Trigonal PdPtNiTe6 from first principles

This crystal was built from Pd2NiTe6 (P-31m; itself a constructed crystal) by replacing 50% of the Pd by Pt in an ordered pattern.

VASP relaxed the cell in r2SCAN, with PBE PAW potentials (Ni, Pd, Te, Pt), a 450 eV cutoff, Gaussian smearing of 0.1 eV. That geometry also served for the hybrid HSE06 (VASP). A copy was also relaxed with PBEsol (Quantum ESPRESSO) and the machine-learned potential SevenNet-0.

Computing times, on virtual CPUs of a shared Intel Xeon server
Method | k-points | One run
r2SCAN (VASP) | 6×6×7 | not given
PBEsol (Quantum ESPRESSO) | 6×6×7 | 1.9 min on 8 CPUs
LAK (VASP) | 6×6×7 | not given
HSE06 (VASP) | 6×6×6 | not given
HSEsol (VASP) | 6×6×6 | not given
SevenNet-0 | n/a | under 1 s on 1 CPU
PBEsol+DMFT (w2dynamics) | 6×6×6 | not given
One run is the wall time to compute the 9-atom cell from scratch, at fixed geometry with those k-points, plus any analysis of its bands, orbitals and charges, which differs between methods. HSE06 (VASP) takes its exact exchange from every second k-point along each axis. HSEsol (VASP) takes its exact exchange from every second k-point along each axis. DMFT's k-points and times are for primitive cells, which can have fewer atoms, and one run covers its bands and all the iterations of its loop.

The properties listed below are for a state with no moment on Ni. HSE06 tends to make a metal's bands too wide and its moments too large, so a GGA is often nearer to measurement. The density of states is a broadened average over interpolated bands, and can be 20% or more from the value at the Fermi level itself.

Trigonal, P312 (No. 149), with a = 6.925 Å, c = 5.365 Å
Ni 1a (0, 0, 0)
Pt 1c (1/3, 2/3, 0)
Pd 1e (2/3, 1/3, 0)
Te 6l (0.0021, 0.3233, 0.250)

At 0 K, SevenNet-0 finds almost no stiffness against one strain.

Method | Formation energy (eV/atom) | Volume per atom (Å³) | Density of states within 0.4 eV of E_F (states/eV per atom)
r2SCAN | −0.334 | 24.75 | 0.45
HSE06 | n/a | n/a | 0.34
PBEsol | −0.299 | 23.46 | 0.47
SevenNet-0 | −0.362 | 25.33 | n/a

It has no band gap in r2SCAN, and the states at the Fermi level are mainly Te p and Ni d. It has none in HSE06 or HSEsol either. In VASP, PBEsol gives a formation energy of −0.344 eV/atom (while in Quantum ESPRESSO it gives −0.299 eV/atom). Dynamical mean-field theory (PBEsol+DMFT in w2dynamics; U = 8.5 eV and J = 0.93 eV on Ni d; U = 5.1 eV and J = 0.7 eV on Pd d; a static U of 2 eV on Te p) describes the paramagnet at 600 K. Such results depend on U and J, and some true Mott insulators stay metals. The paramagnet is a Fermi liquid. It has a mass enhancement of 1.1 and no large unscreened d moment.